Relaxed surfaces of Ni2Se3 (Pbcn)

Miller indices refer to the conventional cell with roughly a = 8.7 Å, b = 6.1 Å, c = 6.3 Å. A slab's termination, or an adsorbate's site, needn't be the most stable one. Unless it was free, the lattice is the bulk crystal's, which may come from another functional.

A (100) slab with O added as an adsorbate (8 Ni, 1 O and 12 Se atoms), relaxed in RPBE with the first 10 atoms held:
21
Lattice="6.2828 0 0 0 6.3675 0 0 0 21.0999" pbc="T T F"
Se 5.695 2.521 5.715
Se 0.588 5.705 5.715
Ni 4.881 0.363 6.485
Ni 1.402 3.546 6.485
Se 2.739 1.554 6.898
Se 3.544 4.738 6.898
Ni 4.777 2.87 7.929
Ni 1.505 6.053 7.929
Se 5.679 0.651 8.693
Se 0.604 3.835 8.693
Se 2.543 0.645 9.907
Se 3.768 3.734 10.078
Ni 4.631 6.047 10.618
Ni 1.598 2.801 10.706
Se 5.899 1.556 11.627
Se 0.414 4.763 11.567
Ni 1.707 0.312 12.126
Ni 4.749 3.668 12.312
Se 3.801 5.824 12.857
Se 2.009 2.4 13.175
O 3.683 2.731 13.567

A (100) slab with O added as an adsorbate (8 Ni, 1 O and 12 Se atoms), relaxed in RPBE with the first 10 atoms held:
21
Lattice="6.2828 0 0 0 6.3675 0 0 0 21.0999" pbc="T T F"
Se 5.695 2.521 5.715
Se 0.588 5.705 5.715
Ni 4.881 0.363 6.485
Ni 1.402 3.546 6.485
Se 2.739 1.554 6.898
Se 3.544 4.738 6.898
Ni 4.777 2.87 7.929
Ni 1.505 6.053 7.929
Se 5.679 0.651 8.693
Se 0.604 3.835 8.693
Se 2.559 0.619 9.917
Se 3.736 3.777 9.973
Ni 1.641 2.784 10.711
Ni 4.668 6.038 10.66
Se 5.936 1.54 11.707
Se 0.448 4.688 11.655
Ni 1.735 0.262 12.103
Ni 4.628 3.564 12.147
Se 3.779 5.67 12.886
Se 2.73 2.338 13.005
O 1.828 3.001 14.242

A (100) slab with O added as an adsorbate (8 Ni, 1 O and 12 Se atoms), relaxed in RPBE with the first 10 atoms held:
21
Lattice="6.2828 0 0 0 6.3675 0 0 0 21.0999" pbc="T T F"
Se 5.695 2.521 5.715
Se 0.588 5.705 5.715
Ni 4.881 0.363 6.485
Ni 1.402 3.546 6.485
Se 2.739 1.554 6.898
Se 3.544 4.738 6.898
Ni 4.777 2.87 7.929
Ni 1.505 6.053 7.929
Se 5.679 0.651 8.693
Se 0.604 3.835 8.693
Se 2.503 0.593 9.938
Se 3.858 3.734 10.034
Ni 1.678 2.766 10.577
Ni 4.619 6.074 10.625
Se 6.127 1.413 11.657
Ni 2.007 0.244 12.231
Ni 4.807 3.415 12.184
Se 0.987 4.33 12.272
Se 4.08 5.597 12.873
Se 3.082 2.14 13.397
O 1.761 3.386 13.756

A (100) slab (8 Ni and 12 Se atoms), relaxed in RPBE with the first 10 atoms held:
20
Lattice="6.2828 0 0 0 6.3675 0 0 0 21.0999" pbc="T T F"
Se 5.695 2.521 5.715
Se 0.588 5.705 5.715
Ni 4.881 0.363 6.485
Ni 1.402 3.546 6.485
Se 2.739 1.554 6.898
Se 3.544 4.738 6.898
Ni 4.777 2.87 7.929
Ni 1.505 6.053 7.929
Se 5.679 0.651 8.693
Se 0.604 3.835 8.693
Se 2.538 0.652 9.903
Se 3.748 3.835 9.902
Ni 1.642 2.869 10.668
Ni 4.646 6.049 10.667
Se 5.87 1.538 11.707
Se 0.409 4.724 11.703
Ni 1.733 0.357 12.11
Ni 4.543 3.546 12.112
Se 2.552 2.519 12.883
Se 3.728 5.704 12.877

A (100) slab with O2H added as an adsorbate (1 H, 8 Ni, 2 O and 12 Se atoms), relaxed in RPBE with the first 10 atoms held:
23
Lattice="6.2828 0 0 0 6.3675 0 0 0 21.0999" pbc="T T F"
Se 5.695 2.521 5.715
Se 0.588 5.705 5.715
Ni 4.881 0.363 6.485
Ni 1.402 3.546 6.485
Se 2.739 1.554 6.898
Se 3.544 4.738 6.898
Ni 4.777 2.87 7.929
Ni 1.505 6.053 7.929
Se 5.679 0.651 8.693
Se 0.604 3.835 8.693
Se 3.746 3.801 9.896
Se 2.485 0.565 10.1
Ni 1.644 2.847 10.64
Ni 4.671 6.03 10.644
Se 5.914 1.549 11.613
Se 0.315 4.678 11.624
Ni 4.576 3.456 12.114
Ni 1.674 0.273 12.419
Se 2.546 2.559 12.849
Se 3.833 5.616 12.866
O 1.324 6.341 14.26
H 5.842 0.444 14.764
O 0.428 0.885 14.895
